Relaxed structures: Fddd BaAu2P4(001) on Fm-3m CaO(100)

3 cells of BaAu2P4(001) on 8 of CaO(100), with [100] along [011]; the film is strained by +4.0% and +1.6% in the plane and −2.9% along its normal. The learned potential PET-MAD placed the film on the substrate, for up to three pairs of terminations. DFT then relaxed up to 6 Å on each side of the interface, with the rest of the substrate held and the rest of the film rigid, and the same atoms of each slab alone.

The interface (30 Au, 15 Ba, 64 Ca, 64 O and 60 P atoms), relaxed in r2SCAN+rVV10:
233
Lattice="-6.7783 0 0 -3.3892 -13.5567 0 0 0 57.6" pbc="T T F"
Ca -8.472 -11.865 6.923
Ca -5.083 -11.865 6.923
Ca -8.472 -8.476 6.923
Ca -5.083 -8.476 6.923
Ca -5.083 -5.087 6.923
Ca -1.694 -5.087 6.923
Ca -5.083 -1.698 6.923
Ca -1.694 -1.698 6.923
O -6.779 -10.171 6.954
O -3.39 -10.171 6.954
O -6.779 -6.781 6.954
O -3.39 -6.781 6.954
O -6.779 -3.392 6.954
O -3.39 -3.392 6.954
O -3.39 -0.003 6.954
O -0.001 -0.003 6.954
O -8.474 -11.862 9.299
O -5.085 -11.862 9.299
Ca -6.778 -10.169 9.289
Ca -3.389 -10.169 9.289
O -8.474 -8.473 9.299
O -5.085 -8.473 9.299
Ca -6.778 -6.779 9.289
Ca -3.389 -6.779 9.289
O -5.085 -5.084 9.299
O -1.695 -5.084 9.299
Ca -6.778 -3.39 9.289
Ca -3.389 -3.39 9.289
O -5.085 -1.695 9.299
O -1.695 -1.695 9.299
Ca -6.778 -0.001 9.289
Ca -3.389 -0.001 9.289
Ca -8.473 -11.862 11.681
Ca -5.084 -11.862 11.681
O -6.778 -10.167 11.681
O -3.389 -10.167 11.681
Ca -8.473 -8.473 11.681
Ca -5.084 -8.473 11.681
O -6.778 -6.778 11.681
O -3.389 -6.778 11.681
Ca -5.084 -5.084 11.681
Ca -1.695 -5.084 11.681
O -6.778 -3.389 11.681
O -3.389 -3.389 11.681
Ca -5.084 -1.695 11.681
Ca -1.695 -1.695 11.681
O -3.389 0 11.681
O 0 0 11.681
O -8.473 -11.862 14.077
O -5.084 -11.862 14.077
Ca -6.778 -10.167 14.077
Ca -3.389 -10.167 14.077
O -8.473 -8.473 14.077
O -5.084 -8.473 14.077
Ca -6.778 -6.778 14.077
Ca -3.389 -6.778 14.077
O -5.084 -5.084 14.077
O -1.695 -5.084 14.077
Ca -6.778 -3.389 14.077
Ca -3.389 -3.389 14.077
O -5.084 -1.695 14.077
O -1.695 -1.695 14.077
Ca -3.389 0 14.077
Ca 0 0 14.077
Ca -8.473 -11.862 16.474
Ca -5.084 -11.862 16.474
O -6.778 -10.167 16.474
O -3.389 -10.167 16.474
Ca -8.473 -8.473 16.474
Ca -5.084 -8.473 16.474
O -6.778 -6.778 16.474
O -3.389 -6.778 16.474
Ca -5.084 -5.084 16.474
Ca -1.695 -5.084 16.474
O -6.778 -3.389 16.474
O -3.389 -3.389 16.474
Ca -5.084 -1.695 16.474
Ca -1.695 -1.695 16.474
O -3.389 0 16.474
O 0 0 16.474
O -8.473 -11.862 18.87
O -5.084 -11.862 18.87
Ca -6.778 -10.167 18.87
Ca -3.389 -10.167 18.87
O -8.473 -8.473 18.87
O -5.084 -8.473 18.87
Ca -6.778 -6.778 18.87
Ca -3.389 -6.778 18.87
O -5.084 -5.084 18.87
O -1.695 -5.084 18.87
Ca -6.778 -3.389 18.87
Ca -3.389 -3.389 18.87
O -5.084 -1.695 18.87
O -1.695 -1.695 18.87
Ca -3.389 0 18.87
Ca 0 0 18.87
Ca -8.453 -11.869 21.226
O -3.399 -10.164 21.249
Ca -5.087 -8.472 21.243
Ca -5.067 -5.085 21.221
Ca -1.699 -5.073 21.229
Ca -1.695 -1.693 21.244
Ca -5.098 -11.866 21.287
O -6.761 -10.163 21.284
Ca -8.454 -8.465 21.267
O -6.751 -6.796 21.255
O -3.402 -6.801 21.255
O -6.801 -3.356 21.265
O -3.359 -3.355 21.268
Ca -5.077 -1.705 21.289
O -3.369 -0.015 21.29
O -0.015 -0.017 21.302
O -5.076 -5.043 23.436
O -8.482 -11.882 23.504
Ca -3.332 -10.252 23.541
O -1.686 -5.092 23.465
O -5.069 -11.857 23.617
O -8.44 -8.451 23.555
Ca -6.81 -6.7 23.642
Ca -6.719 -3.473 23.647
O -5.083 -1.709 23.6
Ca -10.082 -13.508 23.714
Ca -6.84 -13.49 23.696
O -5.022 -8.465 23.738
Ca -3.319 -6.694 23.685
Ca -3.441 -3.472 23.741
Ca -6.871 -10.224 23.822
O -1.72 -1.648 23.869
P -5.055 -8.509 25.484
P -1.517 -1.635 25.598
Au -2.928 -9.351 26.21
P -4.931 -6.537 26.339
Au -6.829 -5.112 26.318
P -1.91 -3.552 26.478
Au -3.251 -0.438 26.71
P -7.793 -10.528 26.886
P -8.393 -12.543 27.49
Ba -4.992 -11.224 27.746
Ba -5.942 -2.424 27.956
Ba -2.274 -6.791 28.127
P -8.896 -12.503 29.748
P -2.649 -10.379 29.745
P -5.309 -8.053 29.669
P -6.087 -5.977 29.681
P -1.995 -3.567 29.718
P -2.739 -1.492 29.657
Au -7.318 -9.306 29.846
Au -4.091 -4.703 29.916
Au -0.748 -0.212 29.893
Au -5.727 -11.527 31.483
Au -2.338 -7.008 31.483
Au -5.727 -2.489 31.483
P -7.764 -12.743 31.683
P -3.683 -10.322 31.683
P -4.375 -8.224 31.683
P -7.072 -5.803 31.683
P -0.986 -3.705 31.683
P -3.683 -1.285 31.683
Ba -7.419 -9.27 33.351
Ba -4.03 -4.751 33.351
Ba -0.641 -0.232 33.351
P -7.054 -12.75 35.01
P -4.381 -10.312 35.007
P -3.664 -8.231 35.01
P -7.771 -5.793 35.007
P -7.053 -3.712 35.01
P -4.381 -1.274 35.007
Au -9.107 -11.532 35.203
Au -5.718 -7.013 35.203
Au -2.328 -2.494 35.203
Au -7.413 -9.275 36.8
Au -4.023 -4.756 36.8
Au -0.634 -0.237 36.8
P -6.074 -12.575 36.994
P -5.36 -10.493 36.992
P -2.685 -8.056 36.994
P -1.971 -5.974 36.992
P -6.074 -3.537 36.994
P -5.36 -1.455 36.992
Ba -9.113 -11.534 38.657
Ba -5.724 -7.015 38.657
Ba -2.334 -2.496 38.657
P -5.377 -12.585 40.317
P -6.064 -10.483 40.319
P -8.767 -8.066 40.317
P -2.675 -5.964 40.319
P -5.377 -3.547 40.317
P -6.064 -1.445 40.319
Au -4.03 -9.269 40.521
Au -7.419 -4.75 40.521
Au -4.03 -0.231 40.521
Au -9.117 -11.527 42.095
Au -5.727 -7.008 42.095
Au -2.338 -2.489 42.095
P -4.375 -12.743 42.295
P -7.072 -10.322 42.295
P -7.764 -8.224 42.295
P -3.683 -5.803 42.295
P -4.375 -3.705 42.295
P -7.072 -1.285 42.295
Ba -4.03 -9.27 43.963
Ba -7.419 -4.751 43.963
Ba -4.03 -0.232 43.963
P -3.664 -12.75 45.622
P -7.771 -10.312 45.619
P -7.053 -8.231 45.622
P -4.381 -5.793 45.619
P -3.664 -3.712 45.622
P -0.992 -1.274 45.619
Au -5.718 -11.532 45.815
Au -2.328 -7.013 45.815
Au -5.718 -2.494 45.815
Au -4.006 -9.285 47.364
Au -7.395 -4.766 47.364
Au -4.006 -0.247 47.364
P -9.421 -12.665 47.547
P -6.032 -8.146 47.547
P -2.642 -3.627 47.547
P -8.836 -10.558 47.589
P -5.447 -6.04 47.589
P -2.057 -1.521 47.589
Ba -5.313 -11.806 49.266
Ba -1.924 -7.287 49.266
Ba -5.313 -2.769 49.266
P -8.51 -10.582 50.046
P -5.12 -6.063 50.046
P -1.731 -1.544 50.046
Au -6.588 -9.242 50.563
Au -3.199 -4.723 50.563
Au -6.588 -0.205 50.563
P -8.025 -12.497 50.766
P -4.636 -7.978 50.766
P -1.247 -3.459 50.766

The strained slab of Fddd BaAu2P4(001) alone (30 Au, 15 Ba and 60 P atoms), relaxed in r2SCAN+rVV10:
105
Lattice="-6.7783 0 0 -3.3892 -13.5567 0 0 0 38.4" pbc="T T F"
P -4.657 -5.972 6.885
Au -3.118 -9.226 7.21
P -1.344 -1.685 7.193
P -5.109 -7.921 7.384
Au -6.66 -4.849 7.429
P -7.945 -10.516 7.506
Au -3.156 -0.295 7.722
P -1.839 -3.54 8.034
P -8.437 -12.468 8.22
Ba -5.145 -11.112 8.709
Ba -5.439 -2.263 8.827
Ba -2.109 -6.749 8.902
P -5.318 -8.063 10.54
P -8.835 -12.509 10.574
P -2.643 -10.398 10.595
P -6.061 -5.992 10.555
P -2.03 -3.53 10.564
P -2.695 -1.432 10.564
Au -7.345 -9.284 10.736
Au -4.062 -4.748 10.778
Au -0.67 -0.214 10.752
Au -5.706 -11.542 12.344
Au -2.317 -7.023 12.344
Au -5.706 -2.504 12.344
P -7.743 -12.758 12.544
P -3.662 -10.338 12.544
P -4.354 -8.239 12.544
P -7.051 -5.819 12.544
P -0.964 -3.72 12.544
P -3.662 -1.3 12.544
Ba -7.398 -9.285 14.212
Ba -4.009 -4.766 14.212
Ba -0.62 -0.248 14.212
P -7.032 -12.765 15.871
P -4.36 -10.327 15.868
P -3.643 -8.246 15.871
P -7.749 -5.809 15.868
P -7.032 -3.728 15.871
P -4.36 -1.29 15.868
Au -9.085 -11.547 16.064
Au -5.696 -7.029 16.064
Au -2.307 -2.51 16.064
Au -7.391 -9.29 17.662
Au -4.002 -4.771 17.662
Au -0.613 -0.253 17.662
P -6.053 -12.59 17.855
P -5.339 -10.508 17.853
P -2.663 -8.071 17.855
P -1.95 -5.989 17.853
P -6.053 -3.552 17.855
P -5.339 -1.471 17.853
Ba -9.092 -11.549 19.518
Ba -5.702 -7.03 19.518
Ba -2.313 -2.511 19.518
P -5.356 -12.6 21.178
P -6.042 -10.498 21.18
P -8.745 -8.081 21.178
P -2.653 -5.979 21.18
P -5.356 -3.562 21.178
P -6.042 -1.46 21.18
Au -4.009 -9.284 21.382
Au -7.398 -4.765 21.382
Au -4.009 -0.246 21.382
Au -9.095 -11.542 22.956
Au -5.706 -7.023 22.956
Au -2.317 -2.504 22.956
P -4.354 -12.758 23.156
P -7.051 -10.338 23.156
P -7.743 -8.239 23.156
P -3.662 -5.819 23.156
P -4.354 -3.72 23.156
P -7.051 -1.3 23.156
Ba -4.009 -9.285 24.824
Ba -7.398 -4.766 24.824
Ba -4.009 -0.248 24.824
P -3.643 -12.765 26.483
P -7.749 -10.327 26.48
P -7.032 -8.246 26.483
P -4.36 -5.809 26.48
P -3.643 -3.728 26.483
P -0.971 -1.29 26.48
Au -5.696 -11.547 26.676
Au -2.307 -7.029 26.676
Au -5.696 -2.51 26.676
Au -3.985 -9.301 28.225
Au -7.374 -4.782 28.225
Au -3.985 -0.263 28.225
P -9.399 -12.68 28.408
P -8.815 -10.574 28.45
P -6.01 -8.161 28.408
P -5.425 -6.055 28.45
P -2.621 -3.642 28.408
P -2.036 -1.536 28.45
Ba -5.292 -11.822 30.127
Ba -1.903 -7.303 30.127
Ba -5.292 -2.784 30.127
P -8.488 -10.597 30.907
P -5.099 -6.078 30.907
P -1.71 -1.559 30.907
Au -6.567 -9.258 31.424
Au -3.178 -4.739 31.424
Au -6.567 -0.22 31.424
P -8.004 -12.512 31.627
P -4.615 -7.994 31.627
P -1.226 -3.475 31.627
